Relaxed point defects in ZnCd3Te4 (P-43m)

Each is one defect in a periodic cell, named by the atoms that it adds and removes. Nearby atoms may have rearranged, and its site needn't be the most stable one. Unless it was free, the lattice is the bulk crystal's, which may come from another functional.

One interstitial Cd atom (Cd37Te48Zn12, charge +2), relaxed in r2SCAN+rVV10:
97
Lattice="6.4064 12.8129 6.4064 6.4064 6.4064 -12.8129 -6.4064 12.8129 -6.4064" pbc="T T T"
Te 1.48 20.809 -17.629
Cd -0.02 16.002 -15.977
Cd 3.208 19.233 -15.885
Te 4.839 14.312 -14.3
Te 1.515 17.669 -14.321
Te 4.885 27.171 -14.301
Cd 3.2 16.026 -12.78
Zn 0.017 19.234 -12.794
Zn 6.412 19.215 -12.768
Cd 3.218 22.403 -12.774
Te 4.865 11.287 -11.299
Te 1.535 14.311 -11.287
Te -1.585 17.726 -11.31
Te 4.868 17.688 -11.261
Te 1.532 20.749 -11.263
Te 7.943 20.758 -11.267
Te 4.875 24.097 -11.266
Te 7.905 27.147 -11.246
Cd 0.133 16.177 -9.789
Cd 3.228 12.831 -9.592
Cd 6.409 16.022 -9.603
Cd 3.208 19.231 -9.59
Cd 9.586 19.233 -9.578
Cd 0.002 22.423 -9.6
Cd 6.396 22.417 -9.605
Cd 3.207 25.629 -9.605
Cd 9.592 25.62 -9.602
Cd 6.272 9.79 -9.431
Te 1.551 11.265 -7.96
Te -1.463 14.408 -7.989
Te 4.871 7.916 -7.936
Te 8.003 11.315 -7.896
Te 4.905 14.337 -7.931
Te 1.548 17.672 -7.926
Te 7.933 17.687 -7.927
Te 4.883 20.747 -7.929
Te 11.277 20.765 -7.939
Te 1.542 24.089 -7.942
Te 7.933 24.082 -7.939
Te 4.863 27.149 -7.915
Cd 3.228 9.625 -6.407
Cd -3.202 12.808 -6.426
Zn 0.13 12.816 -6.398
Zn 6.439 12.831 -6.372
Cd 3.24 16.001 -6.409
Cd 9.59 16.031 -6.393
Cd -3.192 16.155 -6.398
Zn 0.002 19.216 -6.433
Zn 6.394 19.206 -6.391
Zn 12.699 19.199 -6.39
Cd 3.221 22.436 -6.423
Cd 9.595 22.415 -6.411
Zn 6.4 25.608 -6.423
Te 1.538 7.938 -4.906
Te 4.896 11.28 -4.877
Te 1.551 14.369 -4.855
Te 4.866 17.685 -4.86
Te 1.576 20.72 -4.912
Te 7.94 20.74 -4.881
Te 4.896 24.073 -4.871
Te -1.475 11.229 -4.811
Te 7.947 14.364 -4.844
Te -1.5 17.715 -4.84
Te 11.268 17.667 -4.836
Cd -0.138 22.261 -3.376
Cd 3.201 25.64 -3.328
Cd 3.203 6.449 -3.185
Cd 3.235 12.818 -3.22
Cd 0.019 16.03 -3.179
Cd 6.392 16.02 -3.191
Cd 3.208 19.211 -3.185
Cd 9.588 19.216 -3.2
Cd 6.428 22.398 -3.21
Cd 0.144 9.44 -3.033
Te 1.515 4.899 -1.551
Te 1.465 24.033 -1.593
Te 4.876 7.956 -1.515
Te 1.542 11.316 -1.534
Te 4.879 14.337 -1.527
Te -1.495 14.361 -1.5
Te 1.549 17.686 -1.513
Te 7.93 17.688 -1.53
Te 4.893 20.743 -1.539
Zn 0.032 6.421 0.034
Cd 3.212 9.646 0.004
Zn 6.424 12.798 -0.025
Cd 3.208 15.994 0.001
Cd 9.586 16.004 -0.007
Zn 0.007 19.189 0.008
Zn 6.397 19.192 0.003
Cd 3.191 22.303 0.012
Te 1.551 7.963 1.539
Te 4.864 11.324 1.541
Te 7.897 14.369 1.53
Te 4.85 17.695 1.534
Cd 3.223 6.454 3.213
Cd 6.374 16.044 3.203

One interstitial Zn atom (Cd36Te48Zn13, charge +2), relaxed in r2SCAN+rVV10:
97
Lattice="6.4064 12.8129 6.4064 6.4064 6.4064 -12.8129 -6.4064 12.8129 -6.4064" pbc="T T T"
Cd 3.202 19.231 -15.869
Te 4.843 14.344 -14.35
Te 1.504 17.657 -14.333
Te 4.884 27.164 -14.322
Cd 3.204 16.021 -12.794
Zn -0.005 19.231 -12.817
Cd 3.2 22.421 -12.798
Te 4.88 11.269 -11.324
Te 1.528 14.318 -11.283
Te -1.579 17.709 -11.308
Te 4.869 17.687 -11.288
Te 1.527 20.743 -11.291
Te 4.871 24.088 -11.283
Te 7.907 27.136 -11.264
Cd 0.105 16.144 -9.741
Cd 3.243 12.818 -9.622
Cd 6.407 16.019 -9.628
Cd 3.209 19.23 -9.625
Cd 9.575 19.216 -9.626
Cd 6.405 22.413 -9.627
Cd 3.193 25.623 -9.626
Cd 6.381 28.818 -9.609
Cd 6.347 9.699 -9.549
Te 4.886 7.924 -7.977
Te 1.562 11.27 -7.976
Te 4.894 14.339 -7.959
Te 7.933 17.68 -7.959
Te 4.883 20.74 -7.957
Te 1.532 24.086 -7.963
Te 7.935 24.089 -7.961
Te 7.975 11.289 -7.949
Te -1.547 14.337 -7.942
Te 1.541 17.681 -7.929
Te 4.866 27.143 -7.948
Zn -3.205 12.81 -6.459
Cd 3.212 22.421 -6.462
Cd 3.239 9.617 -6.43
Zn 0.139 12.822 -6.422
Zn 6.405 12.804 -6.424
Cd 3.244 16.011 -6.427
Cd 9.569 16.009 -6.418
Cd -3.198 16.19 -6.433
Zn -0.009 19.234 -6.439
Zn 6.409 19.207 -6.432
Zn 12.676 19.202 -6.424
Cd 9.587 22.418 -6.424
Zn 6.412 25.622 -6.443
Te 1.526 7.96 -4.925
Te -1.557 11.304 -4.91
Te 4.883 11.276 -4.895
Te -4.852 14.329 -4.921
Te 7.931 14.327 -4.891
Te 1.561 14.366 -4.876
Te -1.506 17.721 -4.855
Te 4.887 17.682 -4.892
Te 11.252 17.663 -4.873
Te 1.569 20.733 -4.915
Te 7.938 20.743 -4.902
Te 4.903 24.062 -4.916
Cd 3.204 25.63 -3.384
Cd -0.113 22.296 -3.343
Cd 3.194 6.46 -3.218
Cd 6.41 9.61 -3.223
Cd 3.235 12.813 -3.223
Cd 0.021 16.027 -3.206
Cd 6.406 16.001 -3.226
Cd 3.21 19.19 -3.227
Cd 9.585 19.224 -3.22
Cd 6.432 22.413 -3.23
Cd 0.069 9.532 -3.138
Te 1.499 4.908 -1.592
Te 1.533 11.3 -1.561
Te 7.935 17.678 -1.558
Te 4.909 20.722 -1.579
Te 4.872 7.954 -1.548
Te 4.879 14.342 -1.545
Te -1.499 14.374 -1.518
Te 1.543 17.69 -1.542
Te 1.543 24.099 -1.547
Zn -0.002 6.427 -0.015
Cd 3.197 9.612 -0.021
Zn 0.007 12.8 0.008
Zn 6.411 12.801 -0.041
Cd 3.206 16.007 -0.019
Cd 9.606 16.01 -0.04
Zn 0.001 19.183 -0.002
Zn 6.417 19.191 -0.015
Cd 3.196 22.256 -0.028
Te 1.53 7.948 1.508
Te 4.866 11.304 1.517
Te 1.53 14.348 1.508
Te 7.901 14.375 1.493
Te 4.865 17.692 1.508
Cd 3.199 6.444 3.191
Cd 6.375 16.022 3.179
Cd 3.204 19.201 3.19
Te 4.85 14.35 4.843

Te in place of one Cd atom (Cd35Te49Zn12, charge +2), relaxed in r2SCAN+rVV10:
96
Lattice="6.4064 12.8129 6.4064 6.4064 6.4064 -12.8129 -6.4064 12.8129 -6.4064" pbc="T T T"
Te 1.535 17.667 -14.356
Te 4.868 14.341 -14.346
Te 4.884 27.162 -14.324
Cd 3.217 16.021 -12.801
Cd 3.265 22.356 -12.754
Zn 0.08 19.138 -12.736
Te 4.811 11.378 -11.366
Te 1.528 14.346 -11.3
Te -1.546 17.674 -11.272
Te 4.865 17.698 -11.277
Te 1.527 20.756 -11.26
Te 4.87 24.104 -11.272
Te 6.404 9.597 -9.605
Cd 0.008 16.01 -9.602
Cd 6.408 16.052 -9.608
Cd 3.214 19.226 -9.59
Cd 0.004 22.424 -9.573
Cd 6.405 22.414 -9.612
Cd 3.201 25.626 -9.59
Cd 6.41 28.794 -9.61
Cd 3.145 12.89 -9.54
Te 1.504 11.281 -7.951
Te 8.004 11.371 -7.86
Te -1.537 14.331 -7.94
Te 4.878 14.377 -7.935
Te 1.532 17.689 -7.947
Te 7.943 17.703 -7.939
Te 4.879 20.758 -7.933
Te 1.538 24.093 -7.93
Te 7.937 24.106 -7.95
Te 4.877 27.154 -7.932
Te 4.79 7.848 -7.829
Cd -3.136 16.093 -6.471
Zn 12.728 19.134 -6.481
Cd 9.551 22.362 -6.471
Zn 0.009 12.826 -6.388
Cd 3.195 16.042 -6.393
Cd 9.595 16.021 -6.422
Zn 0.017 19.228 -6.418
Zn 6.39 19.207 -6.412
Cd 3.199 22.414 -6.405
Zn 6.39 25.61 -6.404
Cd 3.199 28.815 -6.41
Cd 3.133 9.689 -6.334
Zn 6.322 12.882 -6.328
Te -4.798 14.254 -4.983
Te 1.518 7.928 -4.88
Te -1.532 11.271 -4.885
Te 1.541 14.349 -4.879
Te 7.95 14.345 -4.871
Te -1.504 17.688 -4.869
Te 4.874 17.69 -4.866
Te 11.276 17.662 -4.862
Te 1.528 20.753 -4.875
Te 7.912 20.76 -4.876
Te 4.861 24.093 -4.876
Te 4.872 11.281 -4.838
Cd 9.543 19.168 -3.266
Cd -3.133 19.296 -3.27
Cd 3.215 6.434 -3.204
Cd 0.006 9.615 -3.201
Cd 3.194 12.839 -3.182
Cd 0.034 16.02 -3.201
Cd 6.393 16.016 -3.2
Cd 3.2 19.229 -3.21
Cd -0.005 22.417 -3.213
Cd 6.37 22.422 -3.208
Cd 3.196 25.634 -3.223
Cd -3.138 12.763 -3.145
Te 1.533 4.868 -1.57
Te 4.872 7.939 -1.52
Te 1.533 11.278 -1.535
Te -1.501 14.346 -1.535
Te 4.883 14.342 -1.525
Te 1.545 17.69 -1.537
Te 7.936 17.682 -1.526
Te 4.869 20.75 -1.535
Te 1.543 24.087 -1.542
Zn 0.094 6.474 -0.073
Cd 3.219 9.633 -0.005
Zn 0.014 12.792 0.012
Zn 6.403 12.798 -0.001
Cd 3.205 16.012 -0.01
Zn 0.013 19.195 -0.003
Zn 6.385 19.214 -0.009
Cd 3.201 22.407 -0.003
Te 1.533 7.968 1.533
Te 4.874 11.285 1.542
Te 7.934 14.341 1.52
Te 1.525 14.355 1.518
Te 4.866 17.689 1.522
Te 1.53 20.744 1.524
Cd 3.185 12.819 3.178
Cd 6.398 16.012 3.165
Cd 3.204 19.22 3.187
Te 4.874 14.345 4.85

Te in place of one Zn atom (Cd36Te49Zn11, charge +2), relaxed in r2SCAN+rVV10:
96
Lattice="6.4064 12.8129 6.4064 6.4064 6.4064 -12.8129 -6.4064 12.8129 -6.4064" pbc="T T T"
Cd 0.073 15.927 -15.93
Te 1.531 17.697 -14.347
Zn 0.014 12.816 -12.817
Cd 3.212 16.016 -12.815
Zn 0.011 19.221 -12.796
Cd 3.202 22.422 -12.798
Cd 3.111 9.707 -12.731
Te 4.874 11.306 -11.284
Te 1.536 14.348 -11.302
Te -1.531 17.689 -11.284
Te 4.866 17.689 -11.29
Te 1.531 20.756 -11.285
Te 4.87 24.096 -11.278
Cd -3.087 12.924 -9.718
Cd 0.011 9.624 -9.609
Cd 3.19 12.84 -9.606
Cd 0.029 16.034 -9.636
Cd 6.372 15.999 -9.631
Cd 3.204 19.225 -9.625
Cd 6.388 22.414 -9.613
Cd 3.195 25.613 -9.614
Cd 3.109 6.488 -9.517
Cd 6.33 9.71 -9.518
Te 1.542 11.281 -7.952
Te 1.546 17.684 -7.959
Te 1.526 24.085 -7.953
Te 7.925 24.112 -7.977
Te 4.884 7.933 -7.93
Te 7.957 11.309 -7.914
Te -1.49 14.349 -7.942
Te 4.871 14.341 -7.938
Te 7.904 17.682 -7.945
Te 4.871 20.745 -7.949
Te 4.851 27.135 -7.922
Cd 9.488 15.9 -6.504
Cd -3.079 16.135 -6.51
Cd 3.215 3.224 -6.411
Zn 0 6.414 -6.406
Cd -3.118 9.535 -6.354
Cd 3.195 9.615 -6.405
Zn 0.039 12.811 -6.403
Zn 6.369 12.803 -6.397
Cd 3.197 16.013 -6.421
Zn 0.019 19.213 -6.446
Zn 6.369 19.215 -6.408
Cd 3.204 22.427 -6.437
Te 1.526 7.939 -4.888
Te -1.52 11.287 -4.89
Te 4.859 11.269 -4.872
Te 1.538 14.348 -4.88
Te 7.898 14.319 -4.852
Te -1.495 17.721 -4.856
Te 4.862 17.678 -4.883
Te 1.559 20.733 -4.912
Te 7.921 20.743 -4.888
Te 4.893 24.073 -4.905
Te -4.702 14.535 -4.736
Te 11.086 17.507 -4.718
Cd 0.102 3.306 -3.301
Cd -0.096 22.312 -3.316
Cd -3.192 6.424 -3.204
Cd 3.224 6.44 -3.23
Cd 0.013 9.606 -3.21
Cd 6.4 9.607 -3.216
Cd 3.197 12.81 -3.212
Cd 0.023 16.015 -3.208
Cd 6.373 16.014 -3.206
Cd 3.201 19.208 -3.214
Cd -3.108 12.75 -3.124
Te 1.697 23.941 -1.742
Te 4.896 20.734 -1.567
Te 1.542 4.91 -1.542
Te 4.883 7.937 -1.538
Te -1.532 7.952 -1.546
Te 1.531 11.28 -1.547
Te 4.866 14.334 -1.538
Te -1.507 14.371 -1.514
Te 1.538 17.69 -1.537
Te 7.908 17.665 -1.523
Te -1.531 20.725 -1.531
Zn -0.011 6.433 -0.014
Cd 3.187 9.592 -0.036
Zn 0.002 12.784 -0.007
Zn 6.407 12.805 -0.037
Cd 3.206 16.009 -0.02
Zn 0.004 19.186 0.003
Te 0 25.619 -0.007
Te 1.525 7.944 1.521
Te 4.868 11.276 1.498
Te 7.936 14.343 1.5
Te 1.509 14.362 1.503
Te 4.85 17.703 1.51
Te 1.528 20.748 1.513
Cd 3.1 12.717 3.101
Cd 3.182 6.411 3.18
Te 4.717 14.51 4.701

One Zn vacancy (Cd36Te48Zn11, charge -2), relaxed in r2SCAN+rVV10:
95
Lattice="6.4064 12.8129 6.4064 6.4064 6.4064 -12.8129 -6.4064 12.8129 -6.4064" pbc="T T T"
Te 1.539 17.68 -14.403
Cd 3.195 16.021 -12.858
Zn 0.009 19.207 -12.865
Cd 3.204 22.421 -12.856
Te 4.869 11.242 -11.316
Te 1.537 14.345 -11.304
Te -1.526 17.685 -11.307
Te 4.874 17.676 -11.301
Te 1.536 20.747 -11.308
Te 4.873 24.088 -11.311
Cd 6.492 9.534 -9.709
Cd 3.215 12.784 -9.656
Cd 6.324 28.879 -9.706
Cd -0.02 15.994 -9.621
Cd 6.431 16.024 -9.615
Cd 3.215 19.228 -9.626
Cd 0.008 22.418 -9.627
Cd 6.417 22.42 -9.638
Cd 3.214 25.639 -9.633
Te 4.881 7.924 -7.989
Te 1.529 11.274 -7.967
Te 7.924 11.27 -7.976
Te -1.56 14.341 -7.96
Te 4.872 14.333 -7.968
Te 1.539 17.677 -7.969
Te 7.977 17.679 -7.96
Te 1.544 24.088 -7.961
Te 7.951 24.092 -7.971
Te 4.896 27.155 -7.961
Te 4.892 20.746 -7.95
Cd 9.683 22.347 -6.56
Cd 3.215 9.583 -6.457
Zn -0.028 12.801 -6.436
Zn 6.415 12.799 -6.432
Cd 3.212 16.01 -6.422
Zn 0.002 19.205 -6.421
Zn 6.456 19.215 -6.419
Cd 3.213 22.417 -6.408
Zn 6.415 25.611 -6.436
Cd 3.2 28.81 -6.43
Cd -3.275 15.942 -6.328
Cd 9.687 16.075 -6.327
Te -5.002 14.224 -5.022
Te 11.405 17.791 -5.008
Te 1.536 7.935 -4.896
Te -1.568 11.276 -4.909
Te 4.867 11.268 -4.897
Te 1.526 14.338 -4.901
Te 7.938 14.339 -4.909
Te -1.54 17.68 -4.904
Te 4.884 17.685 -4.896
Te 1.52 20.748 -4.895
Te 7.994 20.744 -4.906
Te 4.885 24.096 -4.89
Cd -0.032 9.614 -3.25
Cd -3.277 12.907 -3.308
Cd 9.69 19.103 -3.297
Cd 6.43 22.391 -3.257
Cd 3.192 6.384 -3.215
Cd 3.204 12.815 -3.221
Cd -0.015 16.013 -3.223
Cd 6.423 16.009 -3.221
Cd -3.191 19.223 -3.21
Cd 3.208 19.23 -3.225
Cd 0.094 22.487 -3.155
Cd 3.141 25.53 -3.169
Te 1.536 4.839 -1.561
Te -1.527 7.923 -1.554
Te 4.874 7.932 -1.553
Te 1.528 11.263 -1.564
Te -1.538 14.322 -1.563
Te 1.536 17.68 -1.561
Te 7.952 17.688 -1.56
Te -1.533 20.771 -1.558
Te 4.886 20.752 -1.554
Te 4.883 14.334 -1.546
Te 1.421 24.213 -1.454
Cd 3.136 22.491 -0.155
Zn 0.005 6.368 -0.023
Cd 3.212 9.616 -0.002
Zn 0 12.811 -0.028
Zn 6.416 12.797 0.008
Cd 3.205 16.012 -0.009
Zn 0.001 19.237 -0.031
Zn 6.411 19.209 -0.031
Te 1.529 7.929 1.507
Te 4.871 11.272 1.534
Te 1.537 14.324 1.512
Te 7.946 14.345 1.525
Te 4.888 17.682 1.51
Te 1.539 20.777 1.485
Cd 3.191 19.232 3.148
Cd 6.313 15.942 3.241
Cd 3.282 12.912 3.255
Te 5.009 14.222 4.971

One Cd vacancy (Cd35Te48Zn12, charge -2), relaxed in r2SCAN+rVV10:
95
Lattice="6.4064 12.8129 6.4064 6.4064 6.4064 -12.8129 -6.4064 12.8129 -6.4064" pbc="T T T"
Zn 0.068 19.293 -19.148
Te 1.313 20.914 -17.54
Cd 3.21 12.833 -16.005
Cd 0.005 16.052 -16.02
Te 1.538 17.718 -14.361
Te 4.815 20.75 -14.36
Te 4.845 27.131 -14.359
Zn -0.087 19.295 -12.891
Cd 3.086 22.522 -12.929
Zn 0.017 12.813 -12.811
Cd 3.188 16.025 -12.847
Zn 6.371 19.239 -12.839
Zn 6.389 25.62 -12.816
Cd 3.321 9.735 -12.718
Zn 6.342 12.732 -12.732
Te 1.561 14.328 -11.274
Te -1.525 17.693 -11.29
Te 4.867 17.686 -11.281
Te 1.534 20.757 -11.311
Te 4.845 24.071 -11.309
Te 5.103 11.114 -11.112
Cd 3.323 12.719 -9.73
Cd 0.065 9.611 -9.613
Cd -3.202 12.813 -9.599
Cd -0.003 16.002 -9.619
Cd 6.402 15.995 -9.616
Cd 3.184 19.24 -9.622
Cd 9.612 19.255 -9.6
Cd 6.4 22.441 -9.612
Cd 3.209 25.635 -9.626
Cd 3.319 6.518 -9.506
Cd 9.5 12.712 -9.51
Te 5.093 8.108 -8.105
Te 7.722 11.108 -8.126
Te 1.596 11.284 -7.953
Te 1.533 24.086 -7.953
Te 4.879 14.321 -7.949
Te -1.542 14.351 -7.924
Te 1.526 17.688 -7.936
Te 7.941 17.684 -7.949
Te 4.884 20.745 -7.934
Te 11.275 20.76 -7.921
Te 7.959 24.082 -7.929
Te 4.882 27.16 -7.945
Cd 3.316 9.511 -6.515
Zn 6.498 12.727 -6.497
Cd 3.207 3.215 -6.41
Zn 0.022 6.411 -6.41
Cd -3.2 9.626 -6.412
Zn 0.022 12.788 -6.442
Cd 3.222 15.998 -6.433
Cd 9.626 16.024 -6.394
Zn -0.039 19.192 -6.39
Zn 6.45 19.238 -6.383
Cd 3.204 22.419 -6.402
Cd -3.315 15.894 -6.325
Te 1.557 7.962 -4.902
Te -1.544 11.307 -4.875
Te 4.875 11.278 -4.903
Te 7.937 14.331 -4.901
Te 1.523 14.353 -4.883
Te -1.599 17.678 -4.884
Te 4.879 17.692 -4.88
Te 11.273 17.711 -4.875
Te 1.514 20.749 -4.877
Te 8.004 20.76 -4.879
Te 4.883 24.087 -4.865
Cd -3.316 12.914 -3.332
Cd 0.002 3.211 -3.174
Cd 3.186 6.393 -3.209
Cd -0.009 9.608 -3.224
Cd 6.397 9.6 -3.237
Cd 3.211 12.8 -3.235
Cd -0.059 16.007 -3.223
Cd 6.435 16.02 -3.214
Cd 3.207 19.227 -3.204
Cd -0.019 22.42 -3.186
Te 1.516 17.68 -1.556
Te 7.964 17.711 -1.555
Te 1.542 4.875 -1.517
Te -1.51 7.93 -1.518
Te 4.87 7.941 -1.539
Te 1.525 11.292 -1.542
Te 4.877 14.347 -1.543
Te 4.888 20.763 -1.54
Te 1.518 24.101 -1.531
Cd 3.178 9.599 0.006
Zn 6.407 12.805 -0.005
Cd 3.202 16.027 -0.011
Te 1.536 7.92 1.536
Te 4.861 11.284 1.53
Te 7.937 14.35 1.529
Te 1.52 14.353 1.517
Te 4.876 17.691 1.53
Te 1.528 20.753 1.525
